Relaxed point defects in Ga5AsAlSb5 (P3m1)

Each is one defect in a periodic cell, named by the atoms that it adds and removes. Nearby atoms may have rearranged, and its site needn't be the most stable one. Unless it was free, the lattice is the bulk crystal's, which may come from another functional.

One Al vacancy (Al6As7Ga35Sb35, charge -3), relaxed in r2SCAN+rVV10:
83
Lattice="8.5019 7.3628 0 10.6273 -3.6814 0 4.2509 0 -21.047" pbc="T T T"
Ga 10.605 -1.241 -21.03
Ga 12.738 2.444 -21.035
Ga 17.002 2.435 -21.025
Ga 21.242 2.451 -21.025
Ga 14.833 -1.219 -20.929
Ga 8.516 2.452 -20.933
Ga 14.864 6.091 -20.935
As 10.55 -1.228 -18.568
As 17.053 2.371 -18.564
As 12.754 2.46 -18.574
As 21.306 2.522 -18.564
As 14.848 -1.208 -18.509
As 8.531 2.467 -18.512
As 14.898 6.095 -18.514
Al 12.737 -2.336 -17.928
Al 14.844 1.192 -17.926
Al 19.246 1.187 -17.929
Al 10.61 1.287 -17.925
Al 16.934 4.833 -17.93
Al 12.816 4.91 -17.926
Sb 6.367 1.233 -15.57
Sb 12.763 -2.44 -15.219
Sb 10.604 1.247 -15.211
Sb 14.863 1.214 -15.217
Sb 19.13 1.208 -15.221
Sb 12.77 4.917 -15.216
Sb 16.981 4.921 -15.221
Ga 14.982 -1.304 -14.36
Ga 6.367 -1.103 -14.36
Ga 8.373 2.374 -14.362
Ga 10.622 -1.241 -14.332
Ga 12.739 2.447 -14.308
Ga 16.992 2.447 -14.337
Ga 10.616 6.12 -14.333
Sb 6.379 -1.22 -11.675
Sb 10.625 -1.237 -11.66
Sb 14.888 -1.247 -11.679
Sb 8.485 2.435 -11.68
Sb 17.002 2.442 -11.661
Sb 10.629 6.126 -11.66
Sb 12.752 2.446 -11.643
Ga 12.764 -2.445 -10.747
Ga 6.377 1.235 -10.712
Ga 10.618 1.237 -10.744
Ga 14.885 1.215 -10.739
Ga 8.507 4.902 -10.746
Ga 12.77 4.925 -10.743
Ga 17 4.917 -10.744
Sb 12.753 -2.444 -8.085
Sb 6.37 1.236 -8.058
Sb 10.619 1.231 -8.081
Sb 14.876 1.226 -8.075
Sb 8.504 4.913 -8.081
Sb 12.748 4.92 -8.08
Sb 17.004 4.916 -8.08
Ga 6.369 -1.239 -7.14
Ga 10.624 -1.239 -7.134
Ga 14.863 -1.239 -7.119
Ga 8.495 2.447 -7.136
Ga 12.742 2.447 -7.15
Ga 16.997 2.444 -7.147
Ga 10.619 6.135 -7.134
Sb 6.379 -1.231 -4.492
Sb 10.647 -1.237 -4.479
Sb 4.242 2.448 -4.468
Sb 12.76 2.447 -4.498
Sb 8.513 2.456 -4.489
Sb 17.014 2.457 -4.498
Sb 10.636 6.149 -4.479
Ga 8.511 -2.436 -3.552
Ga 6.389 1.242 -3.555
Ga 10.639 1.238 -3.55
Ga 14.896 1.244 -3.552
Ga 12.761 4.912 -3.553
Ga 2.134 1.239 -3.463
Ga 8.515 4.925 -3.55
Sb 8.499 -2.438 -0.919
Sb 6.362 1.234 -0.924
Sb 10.622 1.226 -0.917
Sb 14.88 1.216 -0.918
Sb 8.5 4.919 -0.918
Sb 12.732 4.91 -0.92
Sb 2.113 1.233 -0.822

One Al vacancy (Al6As7Ga35Sb35, charge -2, atomic moments summing to 0.6 μB), relaxed in r2SCAN+rVV10:
83
Lattice="8.5019 7.3628 0 10.6273 -3.6814 0 4.2509 0 -21.047" pbc="T T T"
Ga 10.616 -1.235 -21.024
Ga 17.007 2.449 -21.022
Ga 12.75 2.457 -21.034
Ga 21.256 2.459 -21.02
Ga 14.847 -1.206 -20.924
Ga 8.532 2.467 -20.934
Ga 14.883 6.099 -20.928
As 10.552 -1.242 -18.567
As 17.035 2.368 -18.565
As 12.736 2.453 -18.577
As 21.295 2.5 -18.565
As 14.837 -1.214 -18.509
As 8.536 2.464 -18.52
As 14.892 6.091 -18.511
Al 12.729 -2.368 -17.919
Al 14.832 1.187 -17.918
Al 19.22 1.184 -17.917
Al 10.604 1.257 -17.915
Al 16.927 4.821 -17.926
Al 12.806 4.896 -17.919
Sb 6.365 1.236 -15.619
Sb 12.77 -2.439 -15.221
Sb 10.6 1.248 -15.212
Sb 14.862 1.22 -15.215
Sb 19.127 1.215 -15.216
Sb 12.777 4.92 -15.217
Sb 16.986 4.924 -15.225
Ga 6.384 -1.075 -14.352
Ga 15.003 -1.289 -14.349
Ga 10.631 -1.231 -14.318
Ga 8.372 2.388 -14.348
Ga 12.743 2.459 -14.29
Ga 16.994 2.463 -14.317
Ga 10.63 6.131 -14.317
Sb 6.38 -1.217 -11.676
Sb 10.625 -1.236 -11.657
Sb 14.889 -1.248 -11.679
Sb 8.481 2.436 -11.678
Sb 16.997 2.444 -11.653
Sb 10.627 6.126 -11.657
Sb 12.75 2.448 -11.638
Ga 12.762 -2.448 -10.746
Ga 6.373 1.232 -10.704
Ga 10.614 1.235 -10.741
Ga 14.88 1.211 -10.736
Ga 8.502 4.901 -10.743
Ga 12.768 4.926 -10.74
Ga 16.998 4.917 -10.74
Sb 12.752 -2.446 -8.087
Sb 6.368 1.236 -8.053
Sb 10.615 1.231 -8.08
Sb 14.875 1.225 -8.075
Sb 8.502 4.912 -8.08
Sb 12.75 4.921 -8.079
Sb 17.001 4.914 -8.079
Ga 12.741 2.446 -7.158
Ga 16.995 2.442 -7.15
Ga 6.37 -1.24 -7.142
Ga 10.623 -1.24 -7.143
Ga 14.861 -1.239 -7.127
Ga 8.492 2.447 -7.137
Ga 10.619 6.134 -7.142
Sb 6.379 -1.235 -4.492
Sb 10.643 -1.24 -4.486
Sb 4.238 2.443 -4.474
Sb 12.757 2.444 -4.505
Sb 8.508 2.452 -4.487
Sb 17.011 2.453 -4.497
Sb 10.634 6.148 -4.484
Ga 8.511 -2.441 -3.557
Ga 6.381 1.237 -3.562
Ga 10.638 1.233 -3.562
Ga 14.891 1.238 -3.563
Ga 8.514 4.921 -3.558
Ga 12.759 4.909 -3.566
Ga 12.756 -2.444 -3.474
Sb 8.507 -2.438 -0.92
Sb 6.37 1.233 -0.927
Sb 10.63 1.228 -0.927
Sb 14.884 1.225 -0.925
Sb 8.512 4.926 -0.924
Sb 12.741 4.913 -0.932
Sb 2.12 1.232 -0.83

One interstitial As atom (Al7As8Ga35Sb35, charge +1), loosely relaxed in r2SCAN+rVV10:
85
Lattice="8.5019 7.3628 0 10.6273 -3.6814 0 4.2509 0 -21.047" pbc="T T T"
Ga 8.573 2.474 -21.017
Ga 21.273 2.451 -21.02
Ga 14.933 6.037 -21.016
As 15.534 -2.701 -19.344
As 14.136 -0.774 -18.825
As 10.474 -1.246 -18.603
As 17.104 2.33 -18.592
As 8.721 2.434 -18.575
As 12.771 2.526 -18.583
As 21.251 2.471 -18.567
As 15.006 5.864 -18.543
Al 12.518 -2.446 -17.898
Al 6.856 0.953 -17.879
Al 10.744 1.19 -17.851
Al 19.203 1.17 -17.829
Al 14.895 1.394 -17.844
Al 17.07 4.724 -17.825
Al 12.751 4.938 -17.847
Sb 6.403 1.186 -15.257
Sb 12.744 -2.48 -15.234
Sb 10.654 1.195 -15.183
Sb 14.888 1.235 -15.189
Sb 19.134 1.193 -15.168
Sb 12.753 4.893 -15.18
Sb 17.029 4.866 -15.162
Ga 14.88 -1.263 -14.366
Ga 10.642 -1.266 -14.253
Ga 8.507 2.397 -14.276
Ga 10.624 6.107 -14.272
Ga 14.885 6.094 -14.274
Ga 12.75 2.426 -14.248
Ga 17.011 2.409 -14.233
Sb 14.887 -1.26 -11.699
Sb 10.635 -1.25 -11.616
Sb 6.385 -1.244 -11.627
Sb 8.504 2.421 -11.633
Sb 12.754 2.432 -11.608
Sb 17.004 2.424 -11.598
Sb 10.629 6.122 -11.632
Ga 12.776 -2.454 -10.731
Ga 6.37 1.23 -10.724
Ga 10.629 1.217 -10.707
Ga 14.879 1.19 -10.728
Ga 8.519 4.892 -10.727
Ga 12.758 4.911 -10.725
Ga 17.014 4.902 -10.713
Sb 12.74 -2.46 -8.076
Sb 6.336 1.237 -8.07
Sb 10.601 1.216 -8.06
Sb 14.856 1.183 -8.075
Sb 8.498 4.902 -8.081
Sb 12.726 4.908 -8.078
Sb 16.989 4.897 -8.067
Ga 10.611 -1.257 -7.157
Ga 6.349 -1.241 -7.197
Ga 8.466 2.439 -7.175
Ga 12.738 2.433 -7.198
Ga 16.977 2.412 -7.198
Ga 10.599 6.126 -7.151
Ga 14.83 -1.269 -7.095
Sb 6.328 -1.234 -4.555
Sb 12.751 2.443 -4.554
Sb 16.983 2.41 -4.552
Sb 10.58 -1.238 -4.493
Sb 8.457 2.451 -4.529
Sb 10.594 6.123 -4.484
Sb 4.202 2.421 -4.419
Ga 8.433 -2.48 -3.68
Ga 10.614 1.262 -3.668
Ga 6.368 1.209 -3.593
Ga 14.866 1.233 -3.596
Ga 8.476 4.907 -3.59
Ga 12.735 4.901 -3.624
Ga 12.666 -2.467 -3.518
Sb 8.391 -2.506 -1.044
Sb 6.4 1.225 -0.953
Sb 14.918 1.233 -0.95
Sb 10.657 1.41 -1.03
Sb 12.78 4.899 -0.984
Sb 8.508 4.953 -0.941
Sb 2.113 1.272 -0.741
Ga 10.318 -1.015 -0.223
Ga 6.345 -1.232 -0.014
Ga 8.491 2.494 0.001
Ga 12.823 2.454 0

One interstitial As atom (Al7As8Ga35Sb35, charge +3), relaxed in r2SCAN+rVV10:
85
Lattice="8.5019 7.3628 0 10.6273 -3.6814 0 4.2509 0 -21.047" pbc="T T T"
As 14.876 -1.252 -18.592
As 10.598 -1.222 -18.635
As 12.764 2.392 -18.614
As 17.027 2.429 -18.61
As 21.262 2.443 -18.585
As 8.534 2.452 -18.646
As 14.912 6.08 -18.632
Al 10.619 1.218 -17.951
Al 12.782 4.836 -17.959
Al 12.684 -2.424 -17.917
Al 6.448 1.207 -17.948
Al 14.901 1.219 -17.915
Al 19.126 1.205 -17.913
Al 17.03 4.878 -17.925
As 4.274 -0.001 -16.546
Sb 10.55 1.229 -15.263
Sb 12.686 -2.429 -15.197
Sb 6.391 1.223 -15.225
Sb 19.073 1.247 -15.233
Sb 14.878 1.255 -15.237
Sb 12.743 4.91 -15.188
Sb 17.023 4.893 -15.238
Ga 10.523 -1.165 -14.188
Ga 14.843 -1.192 -14.234
Ga 12.708 2.288 -14.233
Ga 16.981 2.469 -14.234
Ga 8.591 2.563 -14.168
Ga 10.561 6.124 -14.216
Ga 14.931 6.092 -14.215
Sb 6.384 -1.215 -11.589
Sb 10.618 -1.224 -11.587
Sb 14.877 -1.228 -11.599
Sb 8.504 2.469 -11.573
Sb 12.753 2.466 -11.615
Sb 17.007 2.459 -11.615
Sb 10.624 6.141 -11.59
Ga 12.758 -2.442 -10.676
Ga 6.373 1.24 -10.671
Ga 10.642 1.234 -10.679
Ga 14.89 1.242 -10.697
Ga 8.502 4.94 -10.672
Ga 12.758 4.934 -10.691
Ga 16.993 4.905 -10.677
Sb 14.884 1.255 -8.058
Sb 12.749 4.91 -8.055
Sb 17.002 4.921 -8.05
Sb 12.761 -2.431 -8.041
Sb 6.377 1.244 -8.038
Sb 10.635 1.237 -8.044
Sb 8.509 4.924 -8.04
Ga 6.366 -1.226 -7.149
Ga 10.626 -1.227 -7.138
Ga 14.884 -1.2 -7.136
Ga 8.509 2.461 -7.134
Ga 12.752 2.451 -7.129
Ga 17.014 2.46 -7.136
Ga 10.636 6.149 -7.141
Sb 6.382 -1.243 -4.513
Sb 10.633 -1.243 -4.504
Sb 8.52 2.447 -4.498
Sb 12.769 2.442 -4.492
Sb 17.02 2.444 -4.503
Sb 4.263 2.455 -4.499
Sb 10.637 6.129 -4.504
Ga 8.509 -2.456 -3.604
Ga 12.766 -2.45 -3.61
Ga 6.394 1.22 -3.616
Ga 10.645 1.214 -3.593
Ga 14.9 1.238 -3.585
Ga 8.516 4.909 -3.6
Ga 12.761 4.906 -3.605
Sb 8.478 -2.444 -0.962
Sb 2.129 1.237 -0.969
Sb 6.372 1.227 -0.985
Sb 8.49 4.904 -0.956
Sb 12.741 4.906 -0.963
Sb 10.626 1.222 -0.946
Sb 14.876 1.245 -0.942
Ga 10.616 -1.264 -0.056
Ga 6.349 -1.227 -0.058
Ga 4.259 2.455 -0.066
Ga 10.613 6.129 -0.076
Ga 8.489 2.433 -0.043
Ga 12.743 2.45 -0.033
Ga 17.013 2.465 -0.036

One interstitial As atom (Al7As8Ga35Sb35, charge -1), loosely relaxed in r2SCAN+rVV10:
85
Lattice="8.5019 7.3628 0 10.6273 -3.6814 0 4.2509 0 -21.047" pbc="T T T"
Ga 8.522 2.398 -21.023
Ga 17.001 2.426 -21.032
Ga 21.225 2.432 -21.008
Ga 14.899 6.087 -21.015
As 14.652 -2.681 -18.865
As 15.823 -0.478 -18.848
As 10.672 -1.247 -18.586
As 8.552 2.23 -18.556
As 12.757 2.493 -18.586
As 17.14 2.502 -18.559
As 14.981 5.962 -18.55
As 21.108 2.197 -18.544
Al 19.046 0.977 -17.869
Al 6.362 1.065 -17.899
Al 10.716 1.177 -17.869
Al 12.737 4.922 -17.879
Al 17.107 4.883 -17.874
Al 12.51 -2.749 -17.798
Al 14.914 1.51 -17.834
Sb 12.673 -2.486 -15.161
Sb 6.323 1.21 -15.235
Sb 10.609 1.206 -15.186
Sb 19.078 1.184 -15.19
Sb 14.832 1.251 -15.181
Sb 12.706 4.908 -15.195
Sb 16.978 4.897 -15.19
Ga 14.823 -1.251 -14.335
Ga 8.451 2.398 -14.284
Ga 16.968 2.43 -14.258
Ga 10.57 6.09 -14.261
Ga 14.835 6.113 -14.288
Ga 10.571 -1.248 -14.229
Ga 12.705 2.45 -14.248
Sb 14.848 -1.253 -11.667
Sb 6.354 -1.254 -11.636
Sb 10.597 -1.244 -11.592
Sb 8.478 2.423 -11.632
Sb 12.721 2.435 -11.606
Sb 16.98 2.439 -11.613
Sb 10.596 6.106 -11.616
Ga 12.737 -2.462 -10.71
Ga 6.348 1.219 -10.732
Ga 10.602 1.225 -10.683
Ga 14.859 1.209 -10.721
Ga 8.477 4.891 -10.711
Ga 12.736 4.907 -10.709
Ga 16.98 4.906 -10.685
Sb 12.733 -2.46 -8.058
Sb 6.352 1.226 -8.084
Sb 14.859 1.216 -8.072
Sb 8.478 4.903 -8.07
Sb 12.733 4.91 -8.066
Sb 10.603 1.227 -8.04
Sb 16.982 4.904 -8.042
Ga 12.74 2.443 -7.151
Ga 6.347 -1.235 -7.147
Ga 10.606 -1.246 -7.117
Ga 14.858 -1.247 -7.145
Ga 8.462 2.442 -7.146
Ga 16.977 2.427 -7.137
Ga 10.599 6.111 -7.147
Sb 6.392 -1.214 -4.508
Sb 10.636 -1.211 -4.469
Sb 4.279 2.453 -4.502
Sb 8.505 2.479 -4.506
Sb 12.795 2.47 -4.514
Sb 17.011 2.456 -4.489
Sb 10.641 6.126 -4.503
Ga 8.502 -2.44 -3.562
Ga 2.158 1.234 -3.6
Ga 6.408 1.243 -3.569
Ga 14.897 1.23 -3.559
Ga 10.654 1.295 -3.609
Ga 8.517 4.941 -3.556
Ga 12.784 4.932 -3.576
Sb 2.188 1.176 -0.967
Sb 10.635 1.243 -0.981
Sb 8.539 -2.453 -0.918
Sb 6.409 1.221 -0.928
Sb 14.873 1.196 -0.914
Sb 8.498 4.925 -0.907
Sb 12.771 4.89 -0.934
Ga 6.395 -1.254 -0.012
Ga 10.727 -1.248 -0.035
Ga 8.525 2.447 -0.013

One interstitial As atom (Al7As8Ga35Sb35, charge -3), loosely relaxed in r2SCAN+rVV10:
85
Lattice="8.5019 7.3628 0 10.6273 -3.6814 0 4.2509 0 -21.047" pbc="T T T"
Ga 21.179 2.439 -20.865
Ga 14.879 -1.218 -20.842
Ga 14.906 6.113 -20.843
As 4.296 0.002 -19.071
As 10.941 -1.209 -18.624
As 8.399 2.212 -18.613
As 16.978 2.459 -18.601
As 12.606 2.688 -18.621
As 15.331 5.814 -18.452
As 14.944 -0.719 -18.441
As 20.734 2.304 -18.449
Al 13.067 -2.458 -18.022
Al 6.293 0.941 -18
Al 10.643 1.227 -17.953
Al 17.454 4.825 -17.958
Al 12.539 5.173 -18.021
Al 18.822 0.941 -17.945
Al 14.743 1.635 -17.935
Sb 12.8 -2.449 -15.306
Sb 6.372 1.222 -15.297
Sb 17.09 4.896 -15.252
Sb 12.756 4.95 -15.314
Sb 10.639 1.238 -15.245
Sb 19.086 1.192 -15.241
Sb 14.874 1.317 -15.242
Ga 14.888 -1.2 -14.386
Ga 10.615 6.127 -14.388
Ga 14.909 6.117 -14.395
Ga 10.685 -1.239 -14.333
Ga 8.485 2.416 -14.328
Ga 12.739 2.5 -14.327
Ga 17.014 2.457 -14.275
Sb 6.398 -1.238 -11.706
Sb 10.66 -1.229 -11.668
Sb 14.889 -1.218 -11.7
Sb 8.506 2.437 -11.662
Sb 12.748 2.471 -11.66
Sb 10.631 6.129 -11.704
Sb 17.011 2.456 -11.624
Ga 12.783 -2.453 -10.752
Ga 6.377 1.229 -10.757
Ga 12.77 4.943 -10.754
Ga 10.641 1.237 -10.732
Ga 14.877 1.24 -10.734
Ga 8.524 4.915 -10.739
Ga 17.028 4.938 -10.737
Sb 12.755 -2.455 -8.09
Sb 6.372 1.231 -8.095
Sb 10.622 1.233 -8.078
Sb 14.877 1.23 -8.077
Sb 8.509 4.916 -8.081
Sb 12.753 4.925 -8.091
Sb 17.011 4.92 -8.08
Ga 12.745 2.454 -7.154
Ga 6.375 -1.236 -7.145
Ga 10.631 -1.237 -7.136
Ga 14.869 -1.243 -7.145
Ga 8.488 2.449 -7.144
Ga 17.002 2.446 -7.141
Ga 10.626 6.127 -7.123
Sb 6.414 -1.224 -4.502
Sb 10.655 -1.21 -4.486
Sb 4.255 2.446 -4.498
Sb 8.514 2.482 -4.496
Sb 12.774 2.465 -4.512
Sb 17.021 2.458 -4.49
Sb 10.657 6.133 -4.475
Ga 6.4 1.247 -3.577
Ga 14.89 1.234 -3.564
Ga 10.645 1.273 -3.557
Ga 8.541 -2.435 -3.532
Ga 2.141 1.237 -3.52
Ga 8.524 4.946 -3.507
Ga 12.806 4.925 -3.547
Sb 8.553 -2.466 -0.89
Sb 2.091 1.207 -0.882
Sb 6.377 1.239 -0.945
Sb 10.598 1.219 -0.926
Sb 14.869 1.232 -0.933
Sb 12.753 4.921 -0.92
Sb 8.493 4.988 -0.861
Ga 6.415 -1.245 -0.032
Ga 4.219 2.425 -0.03
Ga 12.724 2.438 -0.018
Ga 8.486 2.499 -0.034

One interstitial As atom (Al7As8Ga35Sb35, charge +2, atomic moments summing to 0.5 μB), relaxed in r2SCAN+rVV10:
85
Lattice="8.5019 7.3628 0 10.6273 -3.6814 0 4.2509 0 -21.047" pbc="T T T"
As 14.961 6.06 -18.666
As 10.634 -1.229 -18.628
As 14.896 -1.248 -18.587
As 8.534 2.436 -18.631
As 12.771 2.409 -18.604
As 17.04 2.421 -18.61
As 21.264 2.44 -18.591
Al 6.447 1.169 -17.951
Al 12.805 4.874 -17.961
Al 12.718 -2.438 -17.894
Al 10.631 1.218 -17.944
Al 14.904 1.223 -17.916
Al 19.137 1.196 -17.915
Al 17.059 4.869 -17.937
As 4.322 0 -16.535
Sb 10.536 1.239 -15.253
Sb 12.647 -2.394 -15.175
Sb 6.386 1.224 -15.209
Sb 14.869 1.25 -15.235
Sb 19.059 1.271 -15.233
Sb 12.712 4.913 -15.188
Sb 16.992 4.907 -15.246
Ga 10.499 -1.16 -14.185
Ga 14.829 -1.197 -14.233
Ga 12.705 2.302 -14.24
Ga 16.961 2.485 -14.239
Ga 8.587 2.586 -14.175
Ga 14.903 6.085 -14.211
Ga 10.547 6.155 -14.226
Sb 6.372 -1.215 -11.585
Sb 10.599 -1.217 -11.577
Sb 14.861 -1.216 -11.601
Sb 8.489 2.474 -11.579
Sb 12.74 2.47 -11.62
Sb 16.993 2.468 -11.614
Sb 10.609 6.146 -11.601
Ga 12.739 -2.436 -10.687
Ga 6.353 1.248 -10.674
Ga 10.627 1.242 -10.683
Ga 14.876 1.253 -10.693
Ga 8.486 4.948 -10.677
Ga 12.74 4.94 -10.695
Ga 16.984 4.914 -10.666
Sb 12.75 -2.443 -8.052
Sb 10.631 1.236 -8.051
Sb 14.878 1.24 -8.054
Sb 12.746 4.911 -8.058
Sb 6.375 1.241 -8.042
Sb 8.498 4.921 -8.045
Sb 16.997 4.915 -8.039
Ga 6.363 -1.234 -7.149
Ga 10.619 -1.233 -7.144
Ga 14.869 -1.226 -7.143
Ga 12.75 2.447 -7.139
Ga 16.997 2.447 -7.133
Ga 8.503 2.452 -7.139
Ga 10.626 6.134 -7.144
Sb 6.389 -1.234 -4.509
Sb 10.641 -1.233 -4.504
Sb 8.522 2.449 -4.497
Sb 12.771 2.444 -4.499
Sb 4.263 2.454 -4.499
Sb 17.021 2.451 -4.497
Sb 10.642 6.129 -4.502
Ga 8.519 -2.443 -3.604
Ga 12.769 -2.445 -3.606
Ga 6.396 1.235 -3.612
Ga 10.649 1.229 -3.591
Ga 14.905 1.24 -3.593
Ga 8.52 4.915 -3.6
Ga 12.775 4.911 -3.613
Sb 8.501 -2.452 -0.957
Sb 2.139 1.225 -0.961
Sb 6.38 1.223 -0.974
Sb 8.508 4.896 -0.954
Sb 12.774 4.89 -0.974
Sb 10.638 1.219 -0.939
Sb 14.894 1.229 -0.944
Ga 6.37 -1.238 -0.053
Ga 4.26 2.44 -0.056
Ga 10.644 6.106 -0.096
Ga 10.628 -1.268 -0.047
Ga 8.496 2.424 -0.038
Ga 12.759 2.43 -0.036
Ga 17.019 2.448 -0.042

One interstitial As atom (Al7As8Ga35Sb35, charge -2, atomic moments summing to 0.5 μB), loosely relaxed in r2SCAN+rVV10:
85
Lattice="8.5019 7.3628 0 10.6273 -3.6814 0 4.2509 0 -21.047" pbc="T T T"
Ga 14.882 -1.149 -20.941
Ga 21.191 2.458 -20.924
Ga 14.932 6.123 -20.926
As 4.316 0.13 -19.028
As 10.845 -1.24 -18.619
As 8.43 2.221 -18.612
As 16.98 2.379 -18.607
As 12.622 2.668 -18.603
As 14.92 -0.803 -18.51
As 20.82 2.285 -18.487
As 15.257 5.851 -18.499
Al 12.937 -2.506 -17.979
Al 6.34 0.972 -17.956
Al 12.635 5.185 -17.958
Al 18.88 0.941 -17.925
Al 10.647 1.208 -17.931
Al 14.725 1.569 -17.893
Al 17.35 4.758 -17.938
Sb 12.785 -2.452 -15.279
Sb 6.372 1.22 -15.27
Sb 12.754 4.948 -15.271
Sb 10.63 1.23 -15.235
Sb 19.088 1.192 -15.23
Sb 14.863 1.291 -15.218
Sb 17.068 4.893 -15.242
Ga 14.882 -1.218 -14.357
Ga 10.607 6.124 -14.362
Ga 14.903 6.118 -14.358
Ga 10.666 -1.243 -14.318
Ga 8.486 2.418 -14.308
Ga 17.005 2.45 -14.275
Ga 12.729 2.486 -14.311
Sb 6.399 -1.234 -11.685
Sb 10.652 -1.23 -11.658
Sb 14.888 -1.222 -11.684
Sb 8.506 2.44 -11.651
Sb 12.748 2.47 -11.65
Sb 10.631 6.134 -11.689
Sb 17.012 2.454 -11.628
Ga 12.777 -2.449 -10.744
Ga 6.38 1.233 -10.746
Ga 10.64 1.237 -10.725
Ga 14.881 1.242 -10.734
Ga 8.524 4.917 -10.736
Ga 12.769 4.943 -10.748
Ga 17.027 4.931 -10.729
Sb 12.756 -2.447 -8.087
Sb 6.375 1.237 -8.088
Sb 10.624 1.238 -8.074
Sb 14.882 1.232 -8.079
Sb 8.512 4.923 -8.082
Sb 12.755 4.93 -8.089
Sb 17.012 4.922 -8.076
Ga 6.378 -1.232 -7.151
Ga 8.49 2.459 -7.152
Ga 12.752 2.458 -7.166
Ga 10.631 -1.232 -7.141
Ga 14.871 -1.238 -7.149
Ga 17.005 2.449 -7.146
Ga 10.628 6.134 -7.132
Sb 6.417 -1.222 -4.506
Sb 10.653 -1.213 -4.492
Sb 4.262 2.448 -4.502
Sb 8.512 2.488 -4.506
Sb 12.779 2.467 -4.524
Sb 17.025 2.461 -4.494
Sb 10.658 6.138 -4.481
Ga 6.405 1.248 -3.585
Ga 14.895 1.236 -3.583
Ga 10.645 1.276 -3.598
Ga 12.805 4.925 -3.572
Ga 8.54 -2.436 -3.545
Ga 12.773 -2.438 -3.54
Ga 8.528 4.95 -3.522
Sb 10.603 1.274 -0.966
Sb 8.552 -2.441 -0.901
Sb 2.099 1.229 -0.899
Sb 6.389 1.243 -0.949
Sb 14.883 1.224 -0.948
Sb 12.774 4.906 -0.941
Sb 8.5 4.99 -0.872
Ga 6.408 -1.237 -0.036
Ga 4.234 2.422 -0.032
Ga 12.746 2.427 -0.028
Ga 8.487 2.507 -0.018

One interstitial Sb atom (Al7As7Ga35Sb36, charge +1), relaxed in r2SCAN+rVV10:
85
Lattice="8.5019 7.3628 0 10.6273 -3.6814 0 4.2509 0 -21.047" pbc="T T T"
Ga 8.571 2.464 -21.018
Ga 21.265 2.465 -21.014
Ga 14.937 6.038 -21.024
Sb 15.395 -2.768 -19.292
As 13.95 -0.612 -18.923
As 10.438 -1.244 -18.599
As 17.093 2.309 -18.595
As 8.716 2.417 -18.573
As 21.21 2.467 -18.555
As 12.754 2.555 -18.582
As 15.015 5.833 -18.537
Al 12.493 -2.42 -17.903
Al 10.744 1.191 -17.853
Al 6.916 0.904 -17.792
Al 19.174 1.14 -17.818
Al 14.877 1.412 -17.844
Al 17.067 4.691 -17.818
Al 12.725 4.948 -17.84
Sb 12.759 -2.478 -15.244
Sb 6.439 1.174 -15.196
Sb 10.671 1.191 -15.183
Sb 14.902 1.227 -15.193
Sb 19.141 1.186 -15.159
Sb 12.769 4.893 -15.175
Sb 17.042 4.856 -15.158
Ga 14.895 -1.27 -14.367
Ga 10.657 -1.269 -14.253
Ga 8.541 2.399 -14.25
Ga 10.636 6.106 -14.279
Ga 14.904 6.076 -14.251
Ga 12.767 2.421 -14.25
Ga 17.021 2.402 -14.224
Sb 14.894 -1.266 -11.699
Sb 6.397 -1.257 -11.612
Sb 10.646 -1.258 -11.615
Sb 8.524 2.421 -11.615
Sb 12.765 2.427 -11.61
Sb 17.016 2.417 -11.592
Sb 10.639 6.12 -11.639
Ga 12.784 -2.46 -10.727
Ga 6.381 1.225 -10.731
Ga 10.646 1.207 -10.702
Ga 14.89 1.184 -10.73
Ga 8.534 4.894 -10.721
Ga 12.762 4.904 -10.726
Ga 17.028 4.894 -10.705
Sb 12.746 -2.465 -8.072
Sb 6.342 1.236 -8.078
Sb 10.611 1.213 -8.057
Sb 14.863 1.18 -8.08
Sb 8.504 4.902 -8.079
Sb 12.732 4.903 -8.082
Sb 16.998 4.893 -8.061
Ga 6.353 -1.241 -7.205
Ga 8.471 2.438 -7.184
Ga 12.749 2.431 -7.199
Ga 16.98 2.408 -7.197
Ga 10.608 6.12 -7.15
Ga 10.619 -1.259 -7.148
Ga 14.838 -1.269 -7.1
Sb 6.319 -1.227 -4.564
Sb 12.76 2.446 -4.557
Sb 16.981 2.41 -4.552
Sb 10.572 -1.235 -4.486
Sb 8.453 2.46 -4.539
Sb 10.593 6.119 -4.487
Sb 4.206 2.421 -4.428
Ga 8.418 -2.48 -3.693
Ga 10.611 1.277 -3.688
Ga 6.371 1.213 -3.593
Ga 14.867 1.229 -3.594
Ga 8.473 4.913 -3.588
Ga 12.735 4.902 -3.625
Ga 12.671 -2.467 -3.542
Sb 8.377 -2.493 -1.059
Sb 10.653 1.456 -1.053
Sb 6.408 1.23 -0.95
Sb 12.786 4.902 -0.984
Sb 14.92 1.228 -0.947
Sb 8.5 4.97 -0.938
Sb 2.12 1.277 -0.785
Ga 10.316 -0.976 -0.294
Ga 6.342 -1.223 -0.009
Ga 8.487 2.514 0.002
Ga 12.829 2.454 0
